Relaxed structures from a DFT study of the Si vacancy on Os/Si-terminated CsCl-type OsSi(110)

They can include metastable forms and reference structures, such as a clean host or a free molecule. Learned potentials proposed many of the starting structures, and made any amorphous part.

A slab (Os40Si39), relaxed in r2SCAN with the first 32 atoms held:
79
Lattice="5.8718 -8.304 0 5.8718 8.304 0 0 0 23" pbc="T T F"
Si 4.404 -6.228 6.5
Os 2.936 -4.152 6.5
Os 5.872 -4.152 6.5
Si 1.468 -2.076 6.5
Si 4.404 -2.076 6.5
Si 7.34 -2.076 6.5
Os 0 0 6.5
Os 2.936 0 6.5
Os 5.872 0 6.5
Os 8.808 0 6.5
Si 1.468 2.076 6.5
Si 4.404 2.076 6.5
Si 7.34 2.076 6.5
Os 2.936 4.152 6.5
Os 5.872 4.152 6.5
Si 4.404 6.228 6.5
Os 5.872 -6.228 8.576
Si 4.404 -4.152 8.576
Si 7.34 -4.152 8.576
Os 2.936 -2.076 8.576
Os 5.872 -2.076 8.576
Os 8.808 -2.076 8.576
Si 1.468 0 8.576
Si 4.404 0 8.576
Si 7.34 0 8.576
Si 10.276 0 8.576
Os 2.936 2.076 8.576
Os 5.872 2.076 8.576
Os 8.808 2.076 8.576
Si 4.404 4.152 8.576
Si 7.34 4.152 8.576
Os 5.872 6.228 8.576
Os 5.879 -4.145 10.631
Os 8.803 -4.146 10.631
Si 4.404 -2.076 10.646
Os 0.007 -0.007 10.63
Os 2.931 -0.005 10.63
Os 5.871 0.009 10.625
Os 8.811 0.011 10.625
Os 5.87 4.143 10.625
Os 8.811 4.142 10.625
Si 4.404 6.228 10.646
Si 4.427 -6.228 10.681
Si 7.34 -2.07 10.658
Si 1.468 2.076 10.659
Si 4.381 2.076 10.682
Si 7.34 2.076 10.654
Si 7.34 6.223 10.658
Os 5.851 -6.228 12.673
Os 2.934 -2.093 12.653
Os 5.87 -2.058 12.655
Os 8.806 -2.058 12.654
Os 2.955 2.076 12.674
Os 5.873 2.077 12.68
Os 8.804 2.077 12.682
Os 5.87 6.21 12.655
Si 7.34 -4.197 12.814
Si 4.397 -4.14 12.76
Si 1.469 0.044 12.816
Si 4.412 -0.011 12.759
Si 7.34 0.003 12.757
Si 10.268 -0.012 12.759
Si 7.34 4.15 12.757
Si 4.412 4.164 12.76
Os 5.846 -4.048 14.693
Os 8.836 -4.045 14.693
Os 2.969 -0.108 14.693
Os 5.886 0.021 14.712
Os 8.796 0.018 14.712
Os 5.886 4.133 14.712
Os 8.795 4.137 14.711
Os 5.842 8.199 14.692
Si 4.471 -6.226 14.823
Si 7.339 -2.032 14.844
Si 4.335 2.078 14.822
Si 7.338 6.189 14.843
Si 4.41 -2.076 14.864
Si 7.344 2.077 14.871
Si 4.405 6.228 14.864

A slab (Os40Si39), relaxed in r2SCAN with the first 32 atoms held:
79
Lattice="5.8718 -8.304 0 5.8718 8.304 0 0 0 23" pbc="T T F"
Si 4.404 -6.228 6.5
Os 2.936 -4.152 6.5
Os 5.872 -4.152 6.5
Si 1.468 -2.076 6.5
Si 4.404 -2.076 6.5
Si 7.34 -2.076 6.5
Os 0 0 6.5
Os 2.936 0 6.5
Os 5.872 0 6.5
Os 8.808 0 6.5
Si 1.468 2.076 6.5
Si 4.404 2.076 6.5
Si 7.34 2.076 6.5
Os 2.936 4.152 6.5
Os 5.872 4.152 6.5
Si 4.404 6.228 6.5
Os 5.872 -6.228 8.576
Si 4.404 -4.152 8.576
Si 7.34 -4.152 8.576
Os 2.936 -2.076 8.576
Os 5.872 -2.076 8.576
Os 8.808 -2.076 8.576
Si 1.468 0 8.576
Si 4.404 0 8.576
Si 7.34 0 8.576
Si 10.276 0 8.576
Os 2.936 2.076 8.576
Os 5.872 2.076 8.576
Os 8.808 2.076 8.576
Si 4.404 4.152 8.576
Si 7.34 4.152 8.576
Os 5.872 6.228 8.576
Os 2.939 -4.152 10.607
Os 5.882 -4.153 10.62
Os 8.799 -4.152 10.62
Os 0.003 0 10.63
Os 2.934 -0.001 10.63
Os 5.875 0 10.63
Os 8.806 -0.001 10.63
Os 5.87 4.151 10.607
Si 4.429 -6.231 10.674
Si 7.34 -6.226 10.665
Si 1.468 -2.075 10.654
Si 4.429 -2.074 10.674
Si 7.34 -2.079 10.665
Si 10.25 -2.074 10.674
Si 4.378 2.073 10.674
Si 7.339 2.074 10.654
Os 2.926 -2.089 12.646
Os 5.88 2.088 12.646
Os 8.797 2.087 12.645
Os 5.88 6.215 12.645
Os 5.853 -6.218 12.674
Si 4.363 -4.153 12.696
Os 5.853 -2.088 12.674
Os 8.825 -2.088 12.674
Os 2.953 2.086 12.674
Si 4.446 4.151 12.696
Si 7.34 4.151 12.733
Si 1.468 0.045 12.808
Si 4.404 -0.001 12.762
Si 7.34 -0.047 12.808
Si 10.276 -0.001 12.762
Si 7.34 -4.153 12.954
Os 2.941 -4.155 14.685
Os 2.949 -0.154 14.701
Os 5.86 0.151 14.701
Os 8.821 0.153 14.701
Os 5.867 4.152 14.685
Os 5.86 8.15 14.701
Si 4.518 -6.265 14.834
Os 5.766 -4.153 14.781
Si 4.515 -2.042 14.834
Si 10.163 -2.041 14.834
Si 4.293 2.039 14.833
Si 7.338 2.161 14.831
Os 3.043 4.15 14.78
Si 7.342 6.141 14.831
Si 7.341 -4.153 16.44

A slab (Os40Si39), relaxed in r2SCAN with the first 32 atoms held:
79
Lattice="5.8718 -8.304 0 5.8718 8.304 0 0 0 23" pbc="T T F"
Si 4.404 -6.228 6.5
Os 2.936 -4.152 6.5
Os 5.872 -4.152 6.5
Si 1.468 -2.076 6.5
Si 4.404 -2.076 6.5
Si 7.34 -2.076 6.5
Os 0 0 6.5
Os 2.936 0 6.5
Os 5.872 0 6.5
Os 8.808 0 6.5
Si 1.468 2.076 6.5
Si 4.404 2.076 6.5
Si 7.34 2.076 6.5
Os 2.936 4.152 6.5
Os 5.872 4.152 6.5
Si 4.404 6.228 6.5
Os 5.872 -6.228 8.576
Si 4.404 -4.152 8.576
Si 7.34 -4.152 8.576
Os 2.936 -2.076 8.576
Os 5.872 -2.076 8.576
Os 8.808 -2.076 8.576
Si 1.468 0 8.576
Si 4.404 0 8.576
Si 7.34 0 8.576
Si 10.276 0 8.576
Os 2.936 2.076 8.576
Os 5.872 2.076 8.576
Os 8.808 2.076 8.576
Si 4.404 4.152 8.576
Si 7.34 4.152 8.576
Os 5.872 6.228 8.576
Os 5.88 -4.149 10.621
Os 8.808 -4.145 10.641
Os 0.008 -0.003 10.621
Os 2.937 -0.007 10.64
Os 5.865 -0.004 10.622
Os 8.809 0.019 10.617
Os 8.809 4.133 10.617
Os 5.865 4.155 10.621
Si 4.418 -6.228 10.671
Si 4.402 -2.083 10.652
Si 7.341 -2.07 10.652
Si 10.274 -2.07 10.652
Si 1.482 2.076 10.673
Si 4.39 2.076 10.673
Si 7.325 2.076 10.671
Si 7.341 6.222 10.652
Os 5.871 -2.077 12.646
Os 5.871 6.228 12.646
Os 5.844 -6.228 12.653
Os 2.935 -2.12 12.65
Os 8.807 -2.032 12.65
Os 2.936 2.075 12.668
Os 5.899 2.076 12.653
Os 8.807 2.076 12.679
Si 4.401 -4.152 12.765
Si 7.339 -4.175 12.794
Si 1.466 0.022 12.795
Si 4.407 0.022 12.795
Si 7.343 -0.001 12.765
Si 10.273 -0.001 12.765
Si 4.407 4.129 12.795
Si 7.343 4.152 12.765
Os 5.873 -4.098 14.7
Os 8.808 -3.995 14.704
Os 2.938 -0.158 14.704
Os 5.874 -0.057 14.7
Os 8.809 0.052 14.72
Os 8.809 4.101 14.72
Os 5.873 4.208 14.7
Os 5.871 8.247 14.7
Si 4.497 -6.228 14.813
Si 7.247 2.076 14.813
Si 4.435 -2.149 14.857
Si 7.312 -2.004 14.858
Si 10.305 -2.004 14.859
Si 7.31 6.156 14.858
Si 2.934 2.075 15.316
